Relaxed structures from a DFT study of these cases:
- C in place of one Ti atom 1.0 Å below the Si-terminated C54-TiSi2(111) surface; axes a < b < c
- C in place of one Ti atom 1.8 Å below the Si-terminated C54-TiSi2(111) surface; axes a < b < c
- C in place of one Ti atom 4.7 Å below the Si-terminated C54-TiSi2(111) surface; axes a < b < c

They can include metastable forms, forms that only their symmetry keeps from distorting, and reference structures, such as a clean host or a free molecule. Many lattices were held, and may come from another functional. Learned potentials proposed many of the starting structures, and made any amorphous part.

A slab (1 C, 36 Si and 17 Ti atoms), relaxed in rev-vdW-DF2 with the first 15 atoms held:
54
Lattice="7.6399 0 0 -3.5942 8.9087 0 0 0 24.4" pbc="T T F"
Si 1.923 2.756 5.5
Si -1.822 5.725 5.5
Si 2.073 8.695 5.5
Si 4.988 2.775 6.434
Si 1.243 5.744 6.434
Si -2.502 8.714 6.434
Ti 3.425 0.784 6.756
Ti -0.319 3.754 6.756
Ti 3.576 6.724 6.756
Ti 6.49 0.804 7.689
Ti 2.746 3.773 7.689
Ti -0.999 6.743 7.689
Si 1.183 1.783 8.011
Si 5.079 4.752 8.011
Si 1.334 7.722 8.011
Si 4.258 1.824 8.927
Si 0.519 4.8 8.92
Si 4.407 7.766 8.934
Si -1.105 2.864 9.194
Si 2.791 5.833 9.218
Si -0.952 8.803 9.211
Si -1.807 5.843 10.139
Si 2.104 8.784 10.141
Si 1.931 2.857 10.155
Ti 0.393 0.855 10.525
Ti 4.268 3.846 10.475
Ti 0.538 6.799 10.508
Ti 3.44 0.898 11.418
Ti -0.318 3.905 11.389
Ti 3.582 6.838 11.451
Si 5.796 1.828 11.68
Si 2.034 4.823 11.74
Si -1.714 7.8 11.738
Si 1.24 1.904 12.701
Si 5.094 4.884 12.673
Si 1.404 7.855 12.714
Si 3.478 2.955 12.937
Si -0.224 5.903 13.034
Si 3.681 8.891 13.049
Si -1.124 3.072 13.608
Si -0.814 8.828 13.841
Si 2.777 5.875 13.888
Ti 4.997 1.081 14.225
Ti 1.212 3.878 14.311
Ti -2.474 6.886 14.276
Ti 4.317 3.899 15.146
Ti 0.725 6.998 15.206
Si 2.64 1.854 15.379
Si -0.918 5.04 15.515
Si 3.01 8.536 15.47
Si -0.952 2.624 15.849
C -3.119 7.806 16.192
Si -1.375 8.415 16.242
Si 3.483 6.199 16.252

A slab (1 C, 36 Si and 17 Ti atoms), relaxed in rev-vdW-DF2 with the first 15 atoms held:
54
Lattice="7.6399 0 0 -3.5942 8.9087 0 0 0 24.4" pbc="T T F"
Si 1.923 2.756 5.5
Si -1.822 5.725 5.5
Si 2.073 8.695 5.5
Si 4.988 2.775 6.434
Si 1.243 5.744 6.434
Si -2.502 8.714 6.434
Ti 3.425 0.784 6.756
Ti -0.319 3.754 6.756
Ti 3.576 6.724 6.756
Ti 6.49 0.804 7.689
Ti 2.746 3.773 7.689
Ti -0.999 6.743 7.689
Si 1.183 1.783 8.011
Si 5.079 4.752 8.011
Si 1.334 7.722 8.011
Si 4.264 1.827 8.93
Si 0.506 4.795 8.924
Si 4.407 7.774 8.933
Si -1.099 2.86 9.216
Si 2.777 5.83 9.196
Si -0.951 8.806 9.222
Si 1.946 2.851 10.137
Si -1.805 5.837 10.14
Si 2.095 8.806 10.143
Ti 0.396 0.864 10.538
Ti 4.272 3.843 10.487
Ti 0.53 6.802 10.485
Ti -0.297 3.863 11.432
Ti 3.579 6.841 11.388
Ti 3.421 0.905 11.454
Si 5.789 1.841 11.737
Si 2.04 4.811 11.695
Si -1.723 7.798 11.753
Si 1.244 1.913 12.727
Si 5.105 4.935 12.653
Si 1.407 7.829 12.657
Si 3.527 2.971 12.959
Si -0.224 5.915 12.995
Si 3.625 8.849 12.985
Si -1.218 3.159 13.734
Si 2.826 5.959 13.706
Si -0.748 8.74 13.858
Ti 5.048 1.005 14.198
Ti 1.322 3.936 14.34
Ti -2.464 6.885 14.333
C 1.152 1.825 14.749
Ti 4.396 4.034 15.123
Ti 0.709 6.966 15.128
Si 3.032 8.234 15.352
Si -0.859 5.009 15.471
Si 2.942 2.014 15.553
Si -0.525 2.067 15.788
Si 1.31 0.187 15.857
Si 2.849 5.808 16.057

A slab (1 C, 36 Si and 17 Ti atoms), relaxed in rev-vdW-DF2 with the first 15 atoms held:
54
Lattice="7.6399 0 0 -3.5942 8.9087 0 0 0 24.4" pbc="T T F"
Si 1.923 2.756 5.5
Si -1.822 5.725 5.5
Si 2.073 8.695 5.5
Si 4.988 2.775 6.434
Si 1.243 5.744 6.434
Si -2.502 8.714 6.434
Ti 3.425 0.784 6.756
Ti -0.319 3.754 6.756
Ti 3.576 6.724 6.756
Ti 6.49 0.804 7.689
Ti 2.746 3.773 7.689
Ti -0.999 6.743 7.689
Si 1.183 1.783 8.011
Si 5.079 4.752 8.011
Si 1.334 7.722 8.011
Si 4.251 1.829 8.928
Si 0.516 4.803 8.924
Si 4.414 7.762 8.928
Si -1.117 2.868 9.194
Si 2.79 5.833 9.21
Si -0.948 8.796 9.233
Si 1.951 2.865 10.136
Si 2.095 8.784 10.132
Si -1.81 5.852 10.152
Ti 0.39 0.868 10.486
Ti 4.276 3.845 10.493
Ti 0.538 6.798 10.519
Ti -0.306 3.891 11.382
Ti 3.594 6.84 11.424
Ti 3.444 0.881 11.47
Si 5.779 1.858 11.678
Si 2.051 4.805 11.737
Si -1.705 7.806 11.81
Si 1.259 1.988 12.567
Si 5.088 4.886 12.694
Si 1.404 7.827 12.735
Si 7.181 0.064 12.824
Si 3.518 2.896 13.046
Si -0.245 5.862 13.006
Si -1.145 3.087 13.629
Si 2.835 5.964 13.784
Si -0.743 8.767 14.024
Ti 5.079 1.011 14.325
Ti 1.26 3.922 14.308
Ti -2.449 6.86 14.348
Si 0.592 0.448 14.901
Ti 0.703 6.883 15.115
Ti 4.469 3.919 15.16
Si -0.906 5.09 15.584
Si 2.92 7.937 15.634
Si 2.842 2.159 15.694
C 1.012 2.037 15.754
Si -0.735 2.692 15.934
Si 2.816 5.535 16.135

A slab (1 C, 36 Si and 17 Ti atoms), relaxed in rev-vdW-DF2 with the first 15 atoms held:
54
Lattice="7.6399 0 0 -3.5942 8.9087 0 0 0 24.4" pbc="T T F"
Si 1.923 2.756 5.5
Si -1.822 5.725 5.5
Si 2.073 8.695 5.5
Si 4.988 2.775 6.434
Si 1.243 5.744 6.434
Si -2.502 8.714 6.434
Ti 3.425 0.784 6.756
Ti -0.319 3.754 6.756
Ti 3.576 6.724 6.756
Ti 6.49 0.804 7.689
Ti 2.746 3.773 7.689
Ti -0.999 6.743 7.689
Si 1.183 1.783 8.011
Si 5.079 4.752 8.011
Si 1.334 7.722 8.011
Si 4.253 1.824 8.931
Si 0.501 4.796 8.929
Si 4.414 7.77 8.928
Si -1.103 2.848 9.226
Si 2.786 5.832 9.202
Si -0.949 8.789 9.223
Si 1.954 2.846 10.14
Si -1.805 5.833 10.145
Si 2.091 8.81 10.147
Ti 0.401 0.858 10.537
Ti 4.284 3.841 10.491
Ti 0.541 6.802 10.506
Ti 3.436 0.89 11.428
Ti -0.302 3.85 11.424
Ti 3.566 6.882 11.396
Si 2.056 4.796 11.701
Si 5.779 1.858 11.751
Si -1.709 7.77 11.766
Si 5.158 4.861 12.667
Si 1.313 1.891 12.776
Si 1.327 7.964 12.76
Si 3.544 2.986 12.932
Si -0.232 5.922 12.945
Si 3.73 8.878 13.013
Si 2.795 5.992 13.665
Si -0.978 2.88 13.874
Si -0.893 8.814 13.851
Ti 1.302 4.031 14.25
Ti -2.518 6.807 14.317
Ti 0.572 6.922 15.147
Ti 0.549 0.989 15.204
Ti 4.352 3.938 15.16
Si 2.775 8.186 15.346
Si -0.952 4.842 15.413
Si 2.473 2.449 15.84
Si 2.827 5.821 15.998
Si 3.47 0.28 16.137
C 4.257 2.034 16.128
Si 6.104 2.276 16.17

A slab (1 C, 36 Si and 17 Ti atoms), relaxed in rev-vdW-DF2 with the first 15 atoms held:
54
Lattice="7.6399 0 0 -3.5942 8.9087 0 0 0 24.4" pbc="T T F"
Si 1.923 2.756 5.5
Si -1.822 5.725 5.5
Si 2.073 8.695 5.5
Si 4.988 2.775 6.434
Si 1.243 5.744 6.434
Si -2.502 8.714 6.434
Ti 3.425 0.784 6.756
Ti -0.319 3.754 6.756
Ti 3.576 6.724 6.756
Ti 6.49 0.804 7.689
Ti 2.746 3.773 7.689
Ti -0.999 6.743 7.689
Si 1.183 1.783 8.011
Si 5.079 4.752 8.011
Si 1.334 7.722 8.011
Si 4.255 1.83 8.925
Si 0.51 4.793 8.941
Si 4.413 7.762 8.93
Si -1.103 2.85 9.217
Si 2.788 5.829 9.209
Si -0.953 8.794 9.214
Si 1.942 2.856 10.133
Si -1.8 5.831 10.141
Si 2.104 8.803 10.137
Ti 0.398 0.846 10.532
Ti 4.278 3.845 10.499
Ti 0.544 6.808 10.528
Ti 3.432 0.903 11.41
Ti -0.318 3.864 11.419
Ti 3.58 6.861 11.412
Si 5.783 1.863 11.675
Si 2.06 4.792 11.756
Si -1.697 7.748 11.773
Si 1.253 1.92 12.723
Si 5.142 4.865 12.719
Si 1.365 7.986 12.75
Si 3.497 2.959 12.972
Si -0.185 5.924 12.985
Si 3.76 8.806 13.035
Si 2.829 5.978 13.721
Si 2.742 0.022 13.755
Si -1 3.021 13.823
Ti 1.329 3.952 14.331
Ti -2.445 6.89 14.356
Si 5.712 0.141 14.995
Ti 0.48 1.123 15.14
C 5.943 1.959 15.248
Ti 4.536 3.797 15.189
Ti 0.729 6.961 15.175
Si -0.879 5.092 15.421
Si 2.737 2.129 15.643
Si 2.917 5.725 16.001
Si -1.095 8.628 16.091
Si -0.678 2.984 16.523

A slab (1 C, 36 Si and 17 Ti atoms), relaxed in rev-vdW-DF2 with the first 15 atoms held:
54
Lattice="7.6399 0 0 -3.5942 8.9087 0 0 0 24.4" pbc="T T F"
Si 1.923 2.756 5.5
Si -1.822 5.725 5.5
Si 2.073 8.695 5.5
Si 4.988 2.775 6.434
Si 1.243 5.744 6.434
Si -2.502 8.714 6.434
Ti 3.425 0.784 6.756
Ti -0.319 3.754 6.756
Ti 3.576 6.724 6.756
Ti 6.49 0.804 7.689
Ti 2.746 3.773 7.689
Ti -0.999 6.743 7.689
Si 1.183 1.783 8.011
Si 5.079 4.752 8.011
Si 1.334 7.722 8.011
Si 4.255 1.83 8.929
Si 0.502 4.796 8.931
Si 4.413 7.765 8.93
Si -1.102 2.851 9.227
Si 2.788 5.829 9.201
Si -0.947 8.79 9.219
Si 1.956 2.847 10.133
Si -1.803 5.838 10.137
Si 2.094 8.813 10.142
Ti 0.402 0.865 10.521
Ti 4.288 3.845 10.499
Ti 0.545 6.806 10.513
Ti 3.445 0.892 11.424
Ti -0.311 3.858 11.423
Ti 3.562 6.86 11.4
Si 2.043 4.786 11.696
Si 5.792 1.863 11.761
Si -1.716 7.767 11.77
Si 1.293 1.91 12.74
Si 5.162 4.887 12.666
Si 1.369 7.959 12.78
Si 3.555 2.974 12.937
Si -0.209 5.917 12.94
Si 3.734 8.888 12.951
Si 2.799 5.92 13.672
Si -0.809 8.877 13.767
Si -1.028 2.864 13.943
Ti 1.357 3.935 14.331
Ti -2.539 6.905 14.329
Ti 0.596 6.888 15.141
Ti 0.511 1.004 15.163
Ti 4.357 3.966 15.173
Si 2.723 8.2 15.243
Si -0.944 4.942 15.254
Si 2.628 2.132 15.903
Si 2.851 5.848 16.019
Si -1.13 8.514 16.073
Si 5.993 1.817 16.157
C 4.335 2.366 16.398

A slab (1 C, 36 Si and 17 Ti atoms), relaxed in rev-vdW-DF2 with the first 15 atoms held:
54
Lattice="7.6399 0 0 -3.5942 8.9087 0 0 0 24.4" pbc="T T F"
Si 1.923 2.756 5.5
Si -1.822 5.725 5.5
Si 2.073 8.695 5.5
Si 4.988 2.775 6.434
Si 1.243 5.744 6.434
Si -2.502 8.714 6.434
Ti 3.425 0.784 6.756
Ti -0.319 3.754 6.756
Ti 3.576 6.724 6.756
Ti 6.49 0.804 7.689
Ti 2.746 3.773 7.689
Ti -0.999 6.743 7.689
Si 1.183 1.783 8.011
Si 5.079 4.752 8.011
Si 1.334 7.722 8.011
Si 0.53 4.777 8.919
Si 4.451 7.8 8.914
Si 4.26 1.844 8.951
Si -1.101 2.882 9.189
Si 2.809 5.84 9.205
Si -0.885 8.82 9.387
Si 1.943 2.841 10.122
Si -1.8 5.832 10.119
Si 2.114 8.742 10.061
Ti 0.298 0.901 10.495
Ti 4.273 3.878 10.525
Ti 0.555 6.758 10.474
Ti -0.333 3.846 11.423
Ti 3.594 6.888 11.416
Si 5.407 1.809 11.603
Si -1.653 7.829 11.627
Si 2.022 4.831 11.711
Si 1.229 1.979 12.673
Si 5.238 4.962 12.724
C 4.505 0.649 12.831
Si 1.538 7.761 12.753
Si 3.502 3.165 12.958
Si -0.17 5.993 12.962
Si 3.845 8.865 12.995
Si 2.765 0.258 13.477
Si -1.02 2.925 13.719
Si 3.004 5.894 13.76
Ti 1.332 3.982 14.357
Ti -2.295 7.032 14.358
Ti 5.121 1.043 14.743
Ti 0.603 1.07 15.09
Ti 4.503 4.029 15.135
Ti 0.793 6.918 15.164
Si -0.843 5.127 15.487
Si 3.101 8.053 15.497
Si 2.873 2.229 15.602
Si -0.783 8.778 15.859
Si -0.942 2.839 16.096
Si 2.919 5.731 16.133

A slab (1 C, 36 Si and 17 Ti atoms), relaxed in rev-vdW-DF2 with the first 15 atoms held:
54
Lattice="7.6399 0 0 -3.5942 8.9087 0 0 0 24.4" pbc="T T F"
Si 1.923 2.756 5.5
Si -1.822 5.725 5.5
Si 2.073 8.695 5.5
Si 4.988 2.775 6.434
Si 1.243 5.744 6.434
Si -2.502 8.714 6.434
Ti 3.425 0.784 6.756
Ti -0.319 3.754 6.756
Ti 3.576 6.724 6.756
Ti 6.49 0.804 7.689
Ti 2.746 3.773 7.689
Ti -0.999 6.743 7.689
Si 1.183 1.783 8.011
Si 5.079 4.752 8.011
Si 1.334 7.722 8.011
Si 4.258 1.842 8.924
Si 0.523 4.785 8.928
Si 4.438 7.787 8.929
Si -1.099 2.854 9.228
Si 2.791 5.846 9.222
Si -0.902 8.807 9.217
Si 1.934 2.897 10.084
Si -1.804 5.835 10.117
Si 2.111 8.798 10.149
Ti 4.283 3.872 10.489
Ti 0.546 6.795 10.485
Ti 0.395 0.893 10.56
Ti -0.32 3.89 11.441
Ti 3.623 6.873 11.432
Si -1.508 8.064 11.492
Si 5.676 1.834 11.719
Si 2.062 4.759 11.774
C 2.297 0.995 12.154
Si 3.503 2.441 12.602
Si 5.081 4.96 12.699
Si 1.351 7.868 12.686
Si 0.837 1.949 12.864
Si -0.32 5.941 12.961
Si 3.574 8.818 13.086
Si 2.769 5.926 13.74
Si 6.366 3.071 13.769
Si -0.973 8.9 13.81
Ti 1.143 3.978 14.408
Ti -2.538 6.934 14.414
Ti 4.979 0.966 14.459
Ti 4.239 4.001 15.035
Ti 0.504 7.007 15.095
Ti 0.314 1.03 15.245
Si 2.688 2.079 15.321
Si -1.077 5.089 15.494
Si 2.834 8.019 15.559
Si 6.372 2.795 16.129
Si 2.633 5.691 16.083
Si -1.152 8.706 16.194

A slab (1 C, 36 Si and 17 Ti atoms), relaxed in rev-vdW-DF2 with the first 15 atoms held:
54
Lattice="7.6399 0 0 -3.5942 8.9087 0 0 0 24.4" pbc="T T F"
Si 1.923 2.756 5.5
Si -1.822 5.725 5.5
Si 2.073 8.695 5.5
Si 4.988 2.775 6.434
Si 1.243 5.744 6.434
Si -2.502 8.714 6.434
Ti 3.425 0.784 6.756
Ti -0.319 3.754 6.756
Ti 3.576 6.724 6.756
Ti 6.49 0.804 7.689
Ti 2.746 3.773 7.689
Ti -0.999 6.743 7.689
Si 1.183 1.783 8.011
Si 5.079 4.752 8.011
Si 1.334 7.722 8.011
Si 4.323 1.904 8.806
Si 0.512 4.834 8.941
Si 4.43 7.735 8.961
Si -0.981 8.839 9.039
Si -1.067 2.866 9.24
Si 2.804 5.815 9.233
Si 1.861 2.976 10.098
Si 2.229 8.723 10.086
Si -1.818 5.878 10.189
Ti 0.453 0.876 10.546
Ti 4.305 3.774 10.578
Ti 0.548 6.86 10.565
Si 3.117 0.555 11.224
Ti -0.295 3.935 11.437
Ti 3.6 6.833 11.441
Si 6 1.821 11.737
Si 2.07 4.796 11.762
Si -1.72 7.645 12.01
C 4.2 1.729 12.128
Si 5.155 4.884 12.743
Si 1.111 1.968 12.772
Si 1.466 7.757 12.821
Si 3.437 3.091 13.107
Si -0.222 5.891 13.061
Si 3.697 8.868 13.057
Si -1.023 3.037 13.821
Si 2.851 5.947 13.789
Ti 5.049 1.034 14.265
Ti 1.322 3.956 14.38
Ti -2.449 6.866 14.413
Si -0.859 8.799 14.66
Ti 0.499 1.061 15.189
Ti 4.43 4.016 15.214
Ti 0.73 6.896 15.162
Si 2.882 2.06 15.499
Si -0.895 5.063 15.569
Si 2.968 8.102 15.558
Si 6.524 2.696 16.178
Si 2.856 5.746 16.159
